Relaxed surfaces of LiRh5In6 (Pmmn)

Miller indices refer to the conventional cell with roughly a = 6.4 Å, b = 4.5 Å, c = 13.6 Å. A slab's termination, or an adsorbate's site, needn't be the most stable one. Unless it was free, the lattice is the bulk crystal's, which may come from another functional.

A (010) slab (36 In, 6 Li and 30 Rh atoms), relaxed in r2SCAN+rVV10:
72
Lattice="6.3495 0 0 0 13.629 0 0 0 25.6748" pbc="T T F"
Li 3.175 1.154 6.679
In 1.543 12.402 6.946
In 4.806 12.402 6.946
In 1.6 7.983 7.01
In 4.749 7.983 7.01
In 1.54 3.544 7.055
In 4.81 3.544 7.055
Rh 0 1.14 7.23
Rh 3.175 5.739 7.318
Rh 0 5.789 7.329
Rh 3.175 10.224 7.344
Rh 0 10.197 7.38
In 1.63 1.159 9.311
In 4.719 1.159 9.311
Li 0 12.549 9.392
Rh 0 3.419 9.456
Rh 3.175 3.421 9.465
In 1.587 5.693 9.459
In 4.763 5.693 9.459
Rh 0 7.938 9.484
Rh 3.175 7.947 9.467
In 1.597 10.213 9.488
In 4.752 10.213 9.488
Rh 3.175 12.517 9.524
Rh 0 1.141 11.616
Li 3.175 1.114 11.602
In 1.586 3.409 11.681
In 4.763 3.409 11.681
Rh 0 5.685 11.713
Rh 3.175 5.703 11.71
In 1.586 7.959 11.705
In 4.763 7.959 11.705
Rh 0 10.231 11.739
Rh 3.175 10.222 11.734
In 1.584 12.506 11.741
In 4.765 12.506 11.741
In 1.591 1.123 13.934
In 4.759 1.123 13.934
Rh 0 3.407 13.941
Rh 3.175 3.398 13.936
In 1.589 5.67 13.969
In 4.761 5.67 13.969
Rh 0 7.926 13.965
Rh 3.175 7.944 13.962
In 1.589 10.22 13.994
In 4.761 10.22 13.994
Li 0 12.515 14.073
Rh 3.175 12.488 14.059
Rh 0 1.112 16.151
In 1.577 3.416 16.186
In 4.772 3.416 16.186
Rh 0 5.682 16.208
Rh 3.175 5.691 16.191
In 1.588 7.936 16.216
In 4.762 7.936 16.216
Rh 0 10.208 16.21
Rh 3.175 10.21 16.219
Li 3.175 1.079 16.283
In 1.544 12.47 16.363
In 4.805 12.47 16.363
Rh 0 3.405 18.33
Rh 3.175 3.432 18.295
Rh 3.175 7.84 18.346
Rh 0 7.89 18.357
Rh 3.175 12.489 18.445
In 1.635 10.085 18.62
In 4.714 10.085 18.62
In 1.632 1.227 18.729
In 4.718 1.227 18.729
In 1.575 5.645 18.665
In 4.775 5.645 18.665
Li 0 12.475 18.996

A (213) slab (60 In, 10 Li and 50 Rh atoms), relaxed in r2SCAN+rVV10:
120
Lattice="11.0699 0 0 0.0719 15.704 0 0 0 23.4051" pbc="T T F"
Li 3.679 0.356 6.797
Li 0.07 2.931 6.75
In 6.541 0.284 7
In 8.28 2.959 6.989
In 4.681 5.599 7.023
In 10.169 5.696 7.044
In 6.528 8.149 7.006
In 0.978 8.194 7.012
In 2.825 10.734 7.044
In 8.349 10.794 7.036
In 10.188 13.32 6.965
In 0.882 0.172 7.064
In 2.883 3.096 7.089
In 4.719 13.267 7.099
Rh 9.245 0.306 7.331
Rh 5.605 2.917 7.328
Rh 1.861 5.605 7.337
Rh 1.902 13.33 7.344
Rh 7.445 5.554 7.351
Rh 3.763 8.177 7.358
Rh 9.268 8.235 7.36
Rh 5.605 10.712 7.354
Rh 0.06 10.752 7.355
Rh 7.467 13.401 7.376
In 4.613 1.596 9.377
Li 7.391 1.632 9.357
Rh 1.887 1.66 9.433
In 10.194 1.681 9.374
In 0.938 4.257 9.396
In 2.849 14.732 9.382
Li 11.098 14.68 9.41
Rh 3.741 4.265 9.478
In 6.485 4.277 9.462
Rh 9.273 4.253 9.462
Rh 0.052 6.891 9.474
In 2.811 6.868 9.462
Rh 5.578 6.875 9.464
In 8.346 6.886 9.463
Rh 1.882 9.464 9.485
In 4.643 9.483 9.492
Rh 7.406 9.463 9.478
In 10.181 9.496 9.494
In 0.96 12.063 9.483
Rh 3.723 12.087 9.496
In 6.5 12.067 9.475
Rh 9.258 12.102 9.535
Rh 5.585 14.695 9.504
In 8.371 14.719 9.483
Li 3.7 0.329 11.646
Rh 0.018 2.965 11.65
In 0.924 0.34 11.658
In 6.47 0.353 11.685
Rh 9.241 0.353 11.701
Rh 5.554 2.947 11.671
In 2.786 2.981 11.681
In 8.323 2.979 11.688
Rh 1.86 5.581 11.688
In 4.642 5.577 11.704
Rh 7.406 5.606 11.699
In 10.171 5.576 11.687
In 0.935 8.19 11.718
Rh 3.7 8.16 11.706
In 6.464 8.189 11.702
Rh 9.246 8.185 11.717
In 2.783 10.787 11.717
Rh 5.552 10.82 11.734
In 8.319 10.785 11.724
Rh 1.865 13.413 11.704
In 4.636 13.413 11.72
In 10.182 13.426 11.747
Rh 11.088 10.801 11.756
Li 7.406 13.437 11.759
Rh 1.848 1.664 13.87
In 4.606 1.699 13.931
Rh 7.383 1.679 13.909
In 10.146 1.703 13.922
In 0.925 4.27 13.911
Rh 3.7 4.303 13.927
In 6.463 4.283 13.913
Rh 9.224 4.302 13.921
In 2.76 6.88 13.942
Rh 5.528 6.891 13.941
In 8.295 6.899 13.943
Rh 11.054 6.875 13.931
Rh 1.833 9.513 13.943
In 4.621 9.489 13.943
Rh 7.365 9.501 13.927
In 2.807 14.752 13.922
Rh 5.593 14.775 13.901
In 10.168 9.509 14.009
In 0.912 12.085 14.031
Li 3.715 12.134 14.048
Rh 9.219 12.106 13.972
In 6.493 12.17 14.028
In 8.328 14.738 14.023
Li 0.079 14.79 13.995
Rh 3.639 0.365 16.029
Rh 1.837 5.531 16.045
Rh 7.343 5.589 16.047
Rh 9.204 0.436 16.061
Rh 11.046 3.014 16.051
Rh 5.5 3.054 16.051
Rh 3.661 8.212 16.054
Rh 9.245 8.161 16.068
Rh 5.501 10.849 16.077
Rh 1.861 13.46 16.074
In 6.387 0.499 16.306
In 8.222 10.67 16.317
In 10.224 13.594 16.341
In 0.918 0.446 16.44
In 2.757 2.972 16.369
In 8.281 3.032 16.361
In 4.577 5.617 16.399
In 10.128 5.572 16.394
In 0.937 8.07 16.361
In 6.425 8.167 16.383
In 2.826 10.807 16.416
In 4.565 13.482 16.406
Li 7.426 13.41 16.608
Li 11.036 10.835 16.655

A (011) slab (36 In, 6 Li and 30 Rh atoms), relaxed in r2SCAN+rVV10:
72
Lattice="6.3495 0 0 0 14.3633 0 0 0 27.2411" pbc="T T F"
In 1.598 5.747 7.22
In 4.751 5.747 7.22
Li 0 13.529 7.5
Rh 3.175 0.437 8.139
Rh 0 7.692 8.115
Rh 3.175 7.706 8.114
In 1.579 2.499 8.396
In 4.77 2.499 8.396
In 1.591 9.87 8.46
In 4.758 9.87 8.46
Rh 0 4.6 9.173
Rh 3.175 4.649 9.264
Rh 3.175 11.836 9.447
Rh 0 11.772 9.531
In 1.532 13.95 9.982
In 4.817 13.95 9.982
In 1.582 6.83 10.096
In 4.768 6.83 10.096
Li 3.175 1.726 10.6
Rh 0 1.83 10.698
Rh 0 8.965 10.804
Rh 3.175 8.972 10.784
In 1.588 3.957 11.391
In 4.762 3.957 11.391
In 1.617 11.101 11.538
In 4.733 11.101 11.538
Rh 0 6.103 12.197
Rh 3.175 6.113 12.192
Li 0 13.294 12.241
Rh 3.175 13.294 12.265
In 1.585 1.093 12.835
In 4.764 1.093 12.835
In 1.588 8.267 12.918
In 4.762 8.267 12.918
Rh 0 3.268 13.558
Rh 3.175 3.253 13.56
Rh 0 10.394 13.681
Rh 3.175 10.38 13.683
In 1.587 5.381 14.323
In 4.762 5.381 14.323
In 1.589 12.555 14.406
In 4.76 12.555 14.406
Rh 0 0.354 14.976
Li 3.175 0.353 15
Rh 0 7.535 15.049
Rh 3.175 7.545 15.045
In 1.558 2.547 15.703
In 4.791 2.547 15.703
In 1.587 9.691 15.85
In 4.762 9.691 15.85
Rh 3.175 4.683 16.437
Rh 0 4.676 16.457
Rh 3.175 11.817 16.543
Li 0 11.922 16.641
In 1.593 6.818 17.146
In 4.757 6.818 17.146
In 1.642 14.061 17.259
In 4.707 14.061 17.259
Rh 3.175 1.876 17.71
Rh 0 1.812 17.794
Rh 0 8.998 17.977
Rh 3.175 9.048 18.068
In 1.584 3.778 18.781
In 4.766 3.778 18.781
In 1.596 11.149 18.846
In 4.754 11.149 18.846
Rh 0 5.942 19.127
Rh 3.175 5.956 19.126
Rh 0 13.211 19.103
Li 3.175 0.119 19.741
In 1.576 7.901 20.021
In 4.773 7.901 20.021
